Relaxed structures: Fm-3m ZrB12(100) on Fm-3m YB12(100)

1 cell of ZrB12(100) on 1 of YB12(100), with [01-1] along [011]; the film is strained by +1.4% and +1.4% in the plane and −0.5% along its normal. The learned potential PET-MAD placed the film on the substrate, for up to three pairs of terminations. DFT then relaxed up to 6 Å on each side of the interface, with the rest of the substrate held and the rest of the film rigid, and the same atoms of each slab alone.

The interface (72 B, 3 Y and 3 Zr atoms), relaxed in r2SCAN+rVV10:
78
Lattice="5.2946 0 0 0 5.2946 0 0 0 34.56" pbc="T T F"
B 3.713 0.28 6.898
B 5.015 1.573 6.891
Y 2.63 2.656 7.017
B 2.045 0.102 7.142
B 5.193 3.235 7.156
B 0.979 4.314 8.015
B 0.921 0.936 8.103
B 4.359 4.371 8.101
B 4.457 0.84 8.345
B 1.785 1.75 9.383
B 1.762 3.53 9.351
B 3.543 3.509 9.38
B 3.573 1.72 9.512
B 0.878 2.668 10.646
B 2.627 4.416 10.646
Y 0.009 5.285 10.649
B 2.601 0.832 10.673
B 4.462 2.693 10.672
B 1.753 1.753 11.912
B 3.542 1.753 11.912
B 1.753 3.542 11.912
B 3.542 3.542 11.912
B 0.889 0.901 13.115
B 4.401 0.894 13.107
B 0.891 4.403 13.118
B 4.394 4.406 13.115
B 1.788 0.007 14.38
B 3.5 0.01 14.381
B 5.284 1.795 14.381
Y 2.637 2.657 14.381
B 5.287 3.507 14.381
B 0.888 0.898 15.645
B 4.397 0.898 15.648
B 0.887 4.407 15.644
B 4.397 4.407 15.645
B 1.745 1.756 16.837
B 3.541 1.753 16.843
B 3.539 3.549 16.838
B 1.744 3.55 16.836
Zr 5.29 0.004 17.969
B 2.639 0.855 18.089
B 0.847 2.655 18.088
B 4.44 2.654 18.088
B 2.638 4.448 18.088
B 1.748 1.759 19.338
B 3.541 1.753 19.334
B 3.537 3.548 19.336
B 1.743 3.551 19.339
B 0.894 0.906 20.521
B 4.396 0.9 20.515
B 0.887 4.409 20.515
B 4.391 4.403 20.518
B 1.792 0.004 21.773
B 3.493 0.004 21.774
B 5.286 1.805 21.773
B 5.287 3.506 21.773
Zr 2.641 2.655 21.93
B 0.89 0.904 23.025
B 4.392 0.903 23.028
B 0.89 4.406 23.029
B 4.396 4.407 23.034
B 3.547 1.749 24.237
B 1.758 1.771 24.224
B 3.529 3.54 24.232
B 1.739 3.557 24.234
Zr 5.291 0.009 25.244
B 2.666 0.863 25.494
B 4.436 2.625 25.495
B 0.852 2.68 25.496
B 2.609 4.447 25.495
B 1.602 1.612 26.698
B 3.68 3.694 26.689
B 3.303 1.994 26.907
B 1.98 3.316 26.908
B 0.588 0.599 27.663
B 4.287 1.009 27.725
B 0.99 4.297 27.726
B 4.695 4.711 27.66

The strained slab of Fm-3m ZrB12(100) alone (36 B and 3 Zr atoms), relaxed in r2SCAN+rVV10:
39
Lattice="5.2946 0 0 0 5.2946 0 0 0 23.04" pbc="T T F"
B 2.385 1.089 6.651
B 1.08 2.391 6.651
B 4.703 2.581 6.88
B 2.575 4.714 6.885
Zr 0.081 0.092 7.04
B 3.668 3.674 7.744
B 3.574 1.759 7.86
B 1.75 3.582 7.859
B 1.829 1.837 8.11
B 4.407 0.922 9.134
B 0.913 4.416 9.132
B 4.412 4.422 9.107
B 0.921 0.93 9.226
B 5.244 1.817 10.426
B 5.264 3.526 10.395
B 1.807 5.253 10.425
B 3.516 5.271 10.396
Zr 2.632 2.641 10.545
B 0.889 0.899 11.679
B 4.391 0.898 11.683
B 0.89 4.401 11.684
B 4.396 4.402 11.688
B 3.546 1.744 12.891
B 1.757 1.766 12.878
B 3.528 3.535 12.886
B 1.739 3.553 12.888
Zr 5.29 0.005 13.898
B 2.665 0.858 14.148
B 4.436 2.62 14.149
B 0.851 2.675 14.151
B 2.609 4.443 14.15
B 3.679 3.69 15.343
B 1.601 1.607 15.352
B 3.303 1.989 15.562
B 1.98 3.311 15.563
B 0.588 0.594 16.317
B 4.694 4.706 16.314
B 4.286 1.004 16.38
B 0.99 4.293 16.381

The interface (72 B, 3 Y and 3 Zr atoms), relaxed in r2SCAN+rVV10:
78
Lattice="5.2946 0 0 0 5.2946 0 0 0 34.56" pbc="T T F"
B 1.008 1.003 6.911
B 4.295 4.289 6.909
B 0.596 4.701 6.943
B 4.696 0.597 6.958
B 1.986 1.983 7.77
B 3.313 3.313 7.768
B 3.682 1.615 7.976
B 1.616 3.678 7.962
B 2.629 0.864 9.197
B 0.867 2.636 9.196
B 4.432 2.663 9.197
B 2.654 4.429 9.196
Y 0 5.292 9.387
B 1.737 1.737 10.464
B 3.52 1.776 10.487
B 1.779 3.517 10.494
B 3.558 3.559 10.463
B 0.894 0.894 11.702
B 4.4 0.894 11.702
B 0.894 4.4 11.702
B 4.4 4.4 11.702
B 3.502 0.002 12.963
B 5.292 1.792 12.963
Y 2.647 2.647 12.951
B 0.002 3.503 12.964
B 1.792 5.293 12.963
B 0.874 0.875 14.236
B 4.383 0.911 14.22
B 0.91 4.384 14.22
B 4.419 4.42 14.236
B 1.737 1.737 15.444
B 3.524 1.77 15.425
B 1.77 3.524 15.425
B 3.557 3.557 15.444
Y 0 0 16.688
B 2.646 0.854 16.698
B 0.854 2.646 16.698
B 4.44 2.648 16.698
B 2.648 4.44 16.697
B 3.547 1.748 17.95
B 1.748 3.547 17.95
B 1.76 1.76 17.961
B 3.535 3.535 17.961
B 0.902 0.902 19.152
B 4.399 0.895 19.152
B 0.895 4.399 19.153
B 4.393 4.393 19.151
Zr 2.647 2.647 20.347
B 5.294 1.797 20.402
B 5.292 3.5 20.402
B 1.796 5.294 20.402
B 3.499 5.293 20.403
B 0.898 0.898 21.649
B 4.402 0.895 21.654
B 0.894 4.4 21.654
B 4.398 4.399 21.653
B 1.755 1.752 22.823
B 3.545 1.756 22.826
B 1.752 3.539 22.826
B 3.542 3.547 22.83
B 2.645 0.849 24.073
B 0.85 2.644 24.075
B 4.452 2.644 24.071
B 2.642 4.452 24.072
Zr 0.003 0.007 24.15
B 1.75 1.749 25.319
B 3.551 1.749 25.311
B 1.75 3.55 25.314
B 3.551 3.552 25.305
B 0.924 0.923 26.587
B 4.382 0.915 26.57
B 0.918 4.379 26.574
B 4.387 4.387 26.558
Zr 2.658 2.655 27.435
B 5.28 1.852 27.687
B 5.28 3.47 27.699
B 1.851 5.285 27.688
B 3.47 5.286 27.7

The strained slab of Fm-3m ZrB12(100) alone (36 B and 3 Zr atoms), relaxed in r2SCAN+rVV10:
39
Lattice="5.2946 0 0 0 5.2946 0 0 0 23.04" pbc="T T F"
B 3.634 1.658 6.77
B 2.053 2.05 6.769
B 3.242 3.24 6.765
B 1.66 3.632 6.77
B 4.626 0.665 7.573
B 0.668 4.623 7.574
B 1.036 1.033 7.758
B 4.258 4.255 7.756
B 3.504 0.013 8.97
B 5.277 1.788 8.969
B 0.014 3.501 8.971
B 1.791 5.273 8.97
Zr 2.646 2.643 9.256
B 4.374 0.918 10.213
B 0.92 4.37 10.213
B 0.873 0.869 10.258
B 4.422 4.42 10.264
B 1.753 1.747 11.427
B 3.543 1.752 11.43
B 1.75 3.535 11.431
B 3.541 3.542 11.435
B 2.643 0.845 12.678
B 0.848 2.64 12.68
B 4.45 2.64 12.676
B 2.64 4.447 12.677
Zr 0.001 0.003 12.755
B 1.748 1.745 13.924
B 3.549 1.745 13.916
B 1.748 3.546 13.919
B 3.549 3.547 13.909
B 0.922 0.919 15.192
B 4.38 0.911 15.175
B 0.916 4.375 15.179
B 4.385 4.382 15.163
Zr 2.656 2.651 16.04
B 5.278 1.848 16.292
B 5.279 3.466 16.304
B 1.849 5.281 16.293
B 3.468 5.282 16.305
